Relaxed crystal structures

BaO (Cmcm), relaxed in r2SCAN:
{"group": "Cmcm", "cell": {"a": 4.08, "b": 16.223, "c": 5.522}, "sites": [["Ba", "4c", 0, 0.0773, 0.25], ["Ba", "4c", 0, 0.3132, 0.25], ["O", "4c", 0, 0.915, 0.25], ["O", "4c", 0, 0.6792, 0.25]]}
